Relaxed structures: In0.625Ga0.375As0.5625P0.4375/In0.25Al0.75As on InP(001)

Each layer is strained to the substrate's lattice, and an alloy is one quasirandom cell.

A superlattice of the two layers (Al17As36Ga9In22P12), relaxed in r2SCAN:
96
Lattice="8.3226 0 0 0 8.3226 0 0 0 34.2687" pbc="T T T"
In 4.258 0.018 0.806
In 8.233 0.015 0.751
In 8.267 4.133 0.865
In 4.216 4.131 0.955
As 2.063 0.088 2.224
P 2.051 4.058 2.326
P 6.269 0 2.363
P 6.275 4.16 2.469
Ga 6.295 2.037 3.665
Ga 2.022 2.08 3.657
In 2.033 6.232 3.697
Ga 6.298 6.287 3.674
As 4.163 2.002 4.971
P 8.314 1.995 4.975
As 4.28 6.323 5.073
P 8.203 6.329 5.085
Ga 4.194 0.031 6.444
Ga 8.282 0.034 6.365
In 8.244 4.126 6.427
In 4.24 4.131 6.507
As 2.055 8.316 7.719
As 6.261 0.099 7.837
As 2.057 4.182 7.913
P 6.267 4.066 8.02
Ga 6.256 2.09 9.318
In 2.072 2.032 9.364
In 6.286 6.242 9.372
In 2.028 6.305 9.413
As 4.285 2.057 10.782
As 8.203 2.064 10.798
As 4.169 6.262 10.912
P 8.306 6.251 10.921
In 4.255 0.041 12.447
In 4.196 4.116 12.401
In 8.29 4.158 12.377
In 8.239 8.318 12.388
P 2.078 4.051 13.824
As 2.063 0.113 13.882
P 6.246 4.167 13.916
P 6.272 8.32 14.002
Ga 6.286 2.114 15.211
In 2.062 6.182 15.246
Ga 6.272 6.212 15.223
Ga 2.037 2.153 15.252
P 8.298 2.198 16.524
As 4.188 2.101 16.588
P 8.205 6.133 16.595
As 4.283 6.234 16.681
In 8.263 0.024 17.905
Al 8.256 4.148 17.915
Al 4.219 0.028 17.971
Al 4.22 4.143 17.996
As 2.058 4.16 19.193
As 2.162 0.005 19.277
As 6.259 4.133 19.423
As 6.16 0.027 19.491
In 2.082 2.105 20.814
In 2.083 6.222 20.803
Al 6.236 6.23 20.789
Al 6.237 2.093 20.86
As 4.247 2.089 22.313
As 8.234 2.08 22.309
As 4.273 6.232 22.263
As 8.209 6.243 22.259
Al 4.202 4.18 23.626
Al 8.276 4.18 23.634
Al 4.204 8.303 23.63
Al 8.28 8.303 23.637
As 2.09 4.26 24.907
As 2.082 8.223 24.927
As 6.226 4.162 25.037
As 6.24 8.321 25.056
In 2.103 2.09 26.398
Al 6.227 2.092 26.404
Al 2.098 6.23 26.387
Al 6.228 6.23 26.4
As 8.316 6.149 27.715
As 8.216 2.169 27.815
As 4.173 6.245 27.796
As 4.275 2.073 27.894
Al 4.202 4.182 29.196
Al 8.277 4.186 29.202
Al 4.211 8.297 29.222
In 8.266 8.293 29.237
As 2.082 4.166 30.46
As 6.233 4.191 30.642
As 2.184 8.315 30.58
As 6.128 8.293 30.778
Al 6.216 2.12 32.044
In 2.107 2.115 32.084
In 2.111 6.204 32.102
Al 6.215 6.2 32.117
As 4.286 2.131 33.541
As 8.202 2.11 33.468
As 8.225 6.203 33.521
As 4.264 6.185 33.6
